Relaxed surfaces of CuNbO3 (C2/m)

Miller indices refer to the conventional cell with roughly a = 9.5 Å, b = 8.4 Å, c = 6.8 Å, beta = 90.9°. A slab's termination, or an adsorbate's site, needn't be the most stable one. Unless it was free, the lattice is the bulk crystal's, which may come from another functional.

A (010) slab (12 Cu, 12 Nb and 36 O atoms), relaxed in r2SCAN:
60
Lattice="6.7516 0 0 0.0698 9.549 0 0 0 29.2599" pbc="T T F"
Cu 0 0 6.681
O 1.83 0.212 6.674
O 4.991 9.337 6.674
Nb 3.376 0 7.605
O 3.74 1.458 8.776
O 3.081 8.091 8.776
O 6.329 2.265 9.773
O 0.493 7.284 9.773
Cu 1.246 2.874 10.067
Cu 5.576 6.675 10.067
Nb 4.588 2.302 10.279
Nb 2.233 7.247 10.279
O 2.957 3.439 10.411
O 3.864 6.11 10.411
O 5.134 3.909 11.489
Cu 0.035 4.775 11.461
O 1.688 5.64 11.489
O 4.281 1.092 11.691
O 2.541 8.457 11.691
Nb 3.411 4.775 11.933
Nb 3.376 0 12.962
O 2.694 3.549 13.225
O 4.127 6 13.225
O 1.647 0.915 13.271
O 5.175 8.634 13.271
Cu 0 0 13.355
O 3.794 1.247 14.63
Cu 5.416 2.096 14.63
Nb 1.893 2.517 14.63
O 0.18 3.044 14.63
O 6.642 6.505 14.63
Nb 4.928 7.032 14.63
Cu 1.405 7.453 14.63
O 3.027 8.302 14.63
Cu 0 0 15.905
O 1.647 0.915 15.989
O 2.694 3.549 16.035
O 4.127 6 16.035
O 5.175 8.634 15.989
Nb 3.376 0 16.298
Nb 3.411 4.775 17.327
O 4.281 1.092 17.569
O 2.541 8.457 17.569
O 5.134 3.909 17.771
Cu 0.035 4.775 17.799
O 1.688 5.64 17.771
O 2.957 3.439 18.849
O 3.864 6.11 18.849
Nb 4.588 2.302 18.981
Nb 2.233 7.247 18.981
Cu 1.246 2.874 19.192
Cu 5.576 6.675 19.192
O 6.329 2.265 19.486
O 0.493 7.284 19.486
O 3.74 1.458 20.484
O 3.081 8.091 20.484
Nb 3.376 0 21.655
Cu 0 0 22.579
O 1.83 0.212 22.586
O 4.991 9.337 22.586

A (110) slab (12 Cu, 12 Nb and 36 O atoms), relaxed in r2SCAN with the first 22 atoms held:
60
Lattice="6.4094 0 0 -0.0368 6.7515 0 0 0 33.5002" pbc="T T F"
O 0.974 4.123 13.369
O 4.695 2.66 13.761
O 1.506 6.635 14.738
Nb 1.06 4.948 15.147
O 5.423 5.159 15.1
Cu 0.842 1.412 15.359
O 2.821 4.133 15.432
Nb 4.537 3.401 15.466
Cu 4.83 0.026 15.773
O 0.195 3.021 15.931
O 4.084 1.644 16.316
O 0.88 5.169 17.184
O 4.77 3.792 17.57
Cu 0.171 0.036 17.727
Nb 0.427 3.413 18.034
O 2.143 2.681 18.069
Cu 4.123 5.402 18.141
O 5.951 1.655 18.4
Nb 3.905 1.866 18.354
O 3.458 0.178 18.762
O 0.27 4.154 19.74
O 3.991 2.691 20.131
O 5.617 2.628 7.375
O 2.391 6.643 8.488
O 6.318 5.141 8.676
O 3.474 4.042 8.786
Nb 5.311 3.334 8.895
Cu 1.643 1.4 9.083
Nb 1.868 5.036 9.104
Cu 5.691 0.007 9.378
O 0.97 3.032 9.606
O 4.907 1.627 9.932
O 1.758 5.187 10.984
O 5.51 3.769 11.242
Cu 0.929 0 11.487
O 2.826 2.639 11.663
Nb 1.042 3.285 11.711
Cu 4.861 5.381 11.765
Nb 4.56 1.897 11.934
O 0.255 1.591 12.136
O 4.181 0.179 12.29
O 0.783 6.635 21.211
O 4.71 5.223 21.364
Nb 0.405 4.917 21.566
Cu 0.103 1.432 21.735
Nb 3.923 3.528 21.79
O 2.138 4.174 21.837
Cu 4.072 0.062 22.013
O 5.864 3.044 22.258
O 3.206 1.627 22.516
O 0.057 5.187 23.569
O 3.994 3.781 23.894
Cu 5.719 0.055 24.122
Nb 3.096 1.778 24.396
Cu 3.321 5.414 24.418
Nb 6.063 3.479 24.606
O 1.49 2.772 24.714
O 5.056 1.673 24.824
O 2.573 0.17 25.012
O 5.757 4.186 26.125

A (110) slab (8 Cu, 8 Nb and 24 O atoms), relaxed in r2SCAN+rVV10:
40
Lattice="6.3407 0 0 -0.1971 6.6505 0 0 0 26.5723" pbc="T T F"
O 1.984 5.112 7.235
Cu 1.456 0.069 7.651
O 5.999 3.797 7.729
O 3.378 2.717 7.843
O 0.728 1.716 7.965
Cu 5.293 5.422 8.037
Nb 1.659 3.568 8.108
O 4.789 0.36 8.382
Nb 5.101 2.131 8.453
O 1.665 3.968 9.939
O 5.168 2.53 10.313
O 2.14 6.562 11.203
Nb 1.642 4.893 11.634
O 5.966 5.053 11.605
Cu 1.533 1.363 11.884
Nb 5.075 3.291 12.045
O 3.395 4.059 12.02
Cu 5.276 6.628 12.313
O 0.804 2.931 12.467
O 4.656 1.543 12.882
O 1.488 5.107 13.691
O 5.34 3.72 14.105
Cu 0.868 0.023 14.259
Nb 1.069 3.36 14.527
O 2.749 2.592 14.552
Cu 4.611 5.288 14.688
Nb 4.501 1.758 14.938
O 0.178 1.597 14.967
O 4.004 0.089 15.369
O 0.975 4.121 16.26
O 4.479 2.683 16.633
Nb 1.043 4.519 18.12
O 1.355 6.291 18.19
Cu 0.85 1.228 18.535
Nb 4.485 3.082 18.464
O 5.415 4.934 18.607
O 2.765 3.933 18.729
O 0.144 2.854 18.843
Cu 4.687 6.582 18.921
O 4.16 1.538 19.338

A (110) slab (8 Cu, 8 Nb and 24 O atoms), relaxed in r2SCAN+rVV10:
40
Lattice="6.3407 0 0 -0.1971 6.6505 0 0 0 26.9772" pbc="T T F"
O 5.489 2.589 7.289
O 2.331 6.619 8.473
O -0.15 5.114 8.581
O 3.38 4.014 8.747
Nb 5.221 3.303 8.811
Cu 1.651 1.425 9.064
Nb 1.788 5.012 9.076
Cu 5.66 0.026 9.317
O 0.882 3.021 9.551
O 4.792 1.597 9.859
O 1.648 5.171 10.961
O 5.382 3.767 11.179
Cu 0.909 0.043 11.473
O 2.69 2.582 11.52
Nb 0.932 3.315 11.714
Cu 4.66 5.332 11.738
Nb 4.408 1.828 11.815
O 0.149 1.594 12.128
O 4.003 0.15 12.317
O 0.986 4.082 13.387
O 4.465 2.736 13.59
O 1.645 0.018 14.66
O 5.301 5.224 14.849
Cu 0.791 1.486 15.239
Nb 1.043 4.99 15.162
Nb 4.519 3.503 15.263
Cu 4.739 0.125 15.504
O 2.761 4.236 15.457
O 0.069 3.051 15.798
O 3.803 1.647 16.016
O 0.659 5.221 17.118
O 4.568 3.796 17.427
Cu 6.328 0.141 17.66
Nb 3.663 1.806 17.901
Cu 3.8 5.393 17.913
O 2.071 2.804 18.23
Nb 0.23 3.515 18.166
O 5.601 1.704 18.396
O 3.12 0.199 18.504
O -0.038 4.228 19.688

A (111) slab (12 Cu, 12 Nb and 36 O atoms), relaxed in r2SCAN+rVV10 with the first 24 atoms held:
60
Lattice="6.3407 0 0 -0.8898 9.2834 0 0 0 28.9752" pbc="T T F"
O 0.121 6.005 11.904
Cu 3.92 9.237 11.935
Cu 0.838 4.446 12.527
O 4.637 7.677 12.558
O 1.643 2.913 13.013
O 3.952 5.255 13.146
Nb 0.348 7.728 13.141
O 2.053 7.212 13.685
O 1.08 0.167 13.834
Cu 4.771 3.716 13.787
O 5.472 2.085 14.333
Nb 1.163 2.014 14.49
Nb 3.792 6.784 14.485
O -0.517 6.713 14.642
O 3.876 8.631 15.141
Cu 0.184 5.082 15.188
O 2.902 1.586 15.291
Nb 4.608 1.07 15.834
O 1.003 3.543 15.829
O 3.312 5.885 15.963
O 0.318 1.121 16.417
Cu 4.117 4.352 16.449
Cu 0.145 8.845 17.04
O 4.834 2.793 17.072
O 0.874 2.255 7.841
Cu 1.432 0.547 8.281
O 1.187 8.155 8.64
O 0.761 5.209 8.983
O 4.5 1.076 9.059
Nb 0.994 3.353 9.263
Cu 4.479 8.794 9.472
O 2.697 3.128 9.832
Nb 0.904 6.939 9.924
O 5.216 7.113 9.882
Nb 4.364 2.289 10.424
O 4.777 4.315 10.522
O 0.059 2.387 10.645
O 2.661 6.387 10.67
Cu 0.844 0.72 10.926
Nb 4.386 5.958 11.288
O 0.833 8.426 11.346
O 3.845 1.498 11.954
O 1.111 7.3 17.022
O 4.122 0.372 17.629
Nb 0.57 2.841 17.688
Cu 4.112 8.079 18.049
O 2.294 2.411 18.305
O 4.896 6.411 18.331
O 0.178 4.483 18.453
Nb 0.592 6.509 18.552
O 6.08 1.685 19.093
Nb 4.052 1.859 19.051
O 2.258 5.67 19.143
Cu 0.477 0.004 19.503
Nb 3.961 5.445 19.712
O 0.456 7.722 19.916
O 4.195 3.589 19.992
O 3.769 0.643 20.336
Cu 3.523 8.251 20.694
O 4.081 6.543 21.134

A (010) slab (12 Cu, 12 Nb and 36 O atoms), relaxed in r2SCAN+rVV10:
60
Lattice="6.6534 0 0 0.3757 9.4367 0 0 0 29.0793" pbc="T T F"
Cu 0 0 6.6
O 1.808 0.262 6.575
O 5.221 9.175 6.575
Nb 3.327 0 7.527
O 3.746 1.443 8.697
O 3.283 7.993 8.697
O 6.364 2.167 9.673
O 0.665 7.27 9.673
Cu 1.352 2.817 9.988
Cu 5.677 6.619 9.988
Nb 4.633 2.242 10.2
Nb 2.396 7.195 10.2
O 3.04 3.42 10.336
O 3.989 6.017 10.336
O 5.218 3.806 11.44
Cu 0.188 4.718 11.417
O 1.811 5.631 11.44
O 4.287 1.038 11.61
O 2.742 8.398 11.61
Nb 3.515 4.718 11.873
Nb 3.327 0 12.882
O 2.737 3.522 13.148
O 4.292 5.914 13.148
O 1.614 0.958 13.182
O 5.415 8.478 13.182
Cu 0 0 13.268
O 3.768 1.228 14.54
Cu 5.358 2.125 14.54
Nb 1.862 2.531 14.54
O 0.176 3.145 14.54
O 6.853 6.292 14.54
Nb 5.167 6.905 14.54
Cu 1.671 7.311 14.54
O 3.261 8.209 14.54
Cu 0 0 15.811
O 1.614 0.958 15.898
O 2.737 3.522 15.932
O 4.292 5.914 15.932
O 5.415 8.478 15.898
Nb 3.327 0 16.197
Nb 3.515 4.718 17.206
O 4.287 1.038 17.469
O 2.742 8.398 17.469
O 5.218 3.806 17.639
O 1.811 5.631 17.639
Cu 0.188 4.718 17.663
O 3.04 3.42 18.743
O 3.989 6.017 18.743
Nb 4.633 2.242 18.879
Nb 2.396 7.195 18.879
Cu 1.352 2.817 19.092
Cu 5.677 6.619 19.092
O 6.364 2.167 19.406
O 0.665 7.27 19.406
O 3.746 1.443 20.382
O 3.283 7.993 20.382
Nb 3.327 0 21.552
Cu 0 0 22.479
O 1.808 0.262 22.504
O 5.221 9.175 22.504

A (11-1) slab (12 Cu, 12 Nb and 36 O atoms), relaxed in r2SCAN+rVV10:
60
Lattice="6.3407 0 0 0.4955 9.0403 0 0 0 28.5678" pbc="T T F"
O 1.422 5.852 8.049
O 4.667 1.492 8.146
O 4.149 7.8 8.566
O 0.707 2.819 8.841
Cu 1.054 7.504 8.756
O 3.435 3.94 8.86
Nb 5.079 3.039 9.097
Cu 5.031 6.33 9.083
Nb 1.71 4.671 9.385
O 0.114 0.06 9.522
Nb 4.469 0.056 9.521
O 5.885 4.838 9.738
O 2.821 1.036 10.027
Nb 1.141 1.555 10.515
O 5.23 2.076 10.7
O 2.325 5.772 10.695
O 1.417 3.27 11.284
Cu 5.247 5.304 11.429
O 4.985 8.471 11.416
Cu 1.411 6.487 12.048
O 0.899 0.698 12.159
Cu 4.611 2.73 12.296
Cu 0.687 4.01 12.831
O 4.418 6.108 12.863
Nb 4.963 7.991 13.215
O 0.594 7.383 13.404
O 3.901 3.321 13.84
O 3.265 8.581 13.786
Nb 1.003 0.309 14.047
O 5.275 0.527 14.149
O 6.319 4.741 14.419
Nb 4.251 4.958 14.52
O 1.353 1.947 14.728
O 2.485 5.727 14.782
O 5.155 6.925 15.164
Nb 0.787 6.317 15.353
Cu 4.567 1.258 15.737
O 1.331 8.2 15.705
Cu 0.643 2.537 16.272
O 4.355 4.57 16.409
Cu 4.338 7.821 16.52
Cu 0.503 9.004 17.139
O 0.764 5.837 17.152
O 3.837 1.998 17.284
O 6.364 3.192 17.867
O 3.424 8.536 17.872
Nb 4.113 3.712 18.053
O 2.433 4.232 18.541
O 5.709 0.43 18.83
Nb 0.785 5.212 19.047
O 5.139 5.208 19.045
Nb 3.544 0.597 19.183
Nb 0.175 2.229 19.47
Cu 0.718 7.978 19.485
O 1.818 1.328 19.708
O 4.547 2.448 19.727
Cu 4.695 6.804 19.812
O 1.6 6.508 20.002
O 0.587 3.776 20.422
O 4.327 8.456 20.519

A (001) slab (16 Cu, 16 Nb and 48 O atoms), relaxed in r2SCAN+rVV10 with the first 24 atoms held:
80
Lattice="8.4632 0 0 0 9.4442 0 0 0 28.0764" pbc="T T F"
Nb 0 2.228 12.328
Nb 4.232 6.95 12.328
O 1.402 0.756 12.488
O 7.061 0.756 12.488
O 2.829 5.478 12.488
O 5.634 5.478 12.488
Cu 4.232 2.402 12.636
Cu 0 7.124 12.636
O 0 2.872 14.004
Cu 2.918 4.457 14.038
Cu 5.545 4.457 14.038
O 4.232 7.594 14.004
Cu 1.313 9.179 14.038
Cu 7.15 9.179 14.038
O 4.232 1.321 14.073
O 0 6.043 14.073
Cu 0 1.791 15.44
Cu 4.232 6.513 15.44
O 2.829 3.437 15.588
O 5.634 3.437 15.588
O 1.402 8.159 15.588
O 7.061 8.159 15.588
Nb 4.232 1.965 15.748
Nb 0 6.687 15.748
O 3.898 1.339 7.577
O 0.334 6.061 7.577
Cu 1.495 4.7 8.005
Cu 2.737 9.422 8.005
O 5.491 3.671 8.928
O 7.203 8.393 8.928
O 2.572 3.513 8.958
O 1.659 8.235 8.958
Nb 4.286 2.224 9.106
Nb 8.408 6.946 9.106
Cu 1.059 2.344 9.21
Cu 3.173 7.066 9.21
O 5.701 1.111 9.851
O 6.994 5.833 9.851
O 0.107 1.099 10.269
O 3.078 1.084 10.317
O 1.154 5.806 10.317
O 4.124 5.821 10.269
Nb 5.899 4.561 10.648
Nb 6.796 9.283 10.648
Nb 2.491 4.622 10.783
Nb 1.741 9.344 10.783
O 4.217 3.378 11.085
O 0.014 8.1 11.085
O 7.151 3.379 11.382
O 5.544 8.102 11.382
O 1.458 3.285 11.61
O 2.774 8.007 11.61
O 5.689 0.908 16.467
O 7.005 5.63 16.467
O 2.92 0.813 16.694
O 1.312 5.535 16.694
O 8.449 0.814 16.991
O 4.246 5.537 16.991
Nb 5.973 4.293 17.293
Nb 6.722 9.015 17.293
Nb 2.564 4.353 17.429
Nb 1.667 9.076 17.429
O 4.339 3.093 17.807
O 7.31 3.108 17.759
O 5.385 7.83 17.759
O 8.356 7.816 17.807
O 1.469 3.081 18.225
O 2.762 7.803 18.225
Cu 5.29 1.848 18.867
Cu 7.404 6.571 18.867
Nb 0.055 1.969 18.97
Nb 4.177 6.691 18.97
O 1.26 0.522 19.148
O 6.804 0.679 19.119
O 2.972 5.244 19.148
O 5.891 5.401 19.119
Cu 6.968 4.215 20.072
Cu 5.727 8.937 20.072
O 8.13 2.853 20.5
O 4.565 7.575 20.5

A (110) slab (12 Cu, 12 Nb and 36 O atoms), relaxed in r2SCAN+rVV10 with the first 22 atoms held:
60
Lattice="6.3407 0 0 -0.1971 6.6505 0 0 0 33.2777" pbc="T T F"
O 0.883 4.153 13.287
O 4.568 2.665 13.691
O 1.643 0.077 14.547
Nb 0.966 5.065 15.022
O 5.275 5.223 14.955
Cu 0.838 1.533 15.23
O 2.705 4.207 15.32
Nb 4.411 3.459 15.368
Cu 4.771 0.141 15.661
O 0.121 3.101 15.831
O 3.952 1.707 16.235
O 0.806 5.278 17.043
O 4.637 3.884 17.446
Cu 0.184 0.193 17.617
Nb 0.348 3.526 17.909
O 2.053 2.778 17.958
Cu 3.92 5.453 18.047
O 5.824 1.762 18.323
Nb 3.792 1.921 18.256
O 3.312 0.258 18.731
O 0.19 4.321 19.587
O 3.876 2.832 19.991
O 5.483 2.523 7.334
O 2.294 6.596 8.391
O 6.145 5.073 8.591
O 3.338 3.975 8.707
Nb 5.168 3.257 8.839
Cu 1.629 1.394 9.031
Nb 1.754 4.999 9.022
Cu 5.425 6.641 9.333
O 0.879 2.989 9.553
O 4.772 1.565 9.9
O 1.659 5.16 10.903
O 5.359 3.736 11.164
Cu 0.93 0.03 11.432
O 2.723 2.616 11.6
Nb 0.947 3.284 11.649
Cu 4.639 5.301 11.723
Nb 4.437 1.838 11.894
O 0.183 1.577 12.107
O 4.031 0.139 12.306
O 0.924 0.196 20.971
O 4.576 5.409 21.171
Nb 0.322 5.147 21.384
Cu 0.119 1.684 21.554
Nb 3.812 3.702 21.629
O 2.035 4.37 21.678
Cu 4.026 0.305 21.846
O 5.74 3.249 22.113
O 3.099 1.825 22.375
O -0.013 5.421 23.378
O 3.879 3.996 23.725
Cu 5.674 0.344 23.945
Cu 3.129 5.592 24.247
Nb 3.004 1.986 24.256
Nb 5.931 3.728 24.439
O 1.42 3.011 24.571
O 4.954 1.913 24.687
O 2.464 0.389 24.887
O 5.616 4.463 25.944
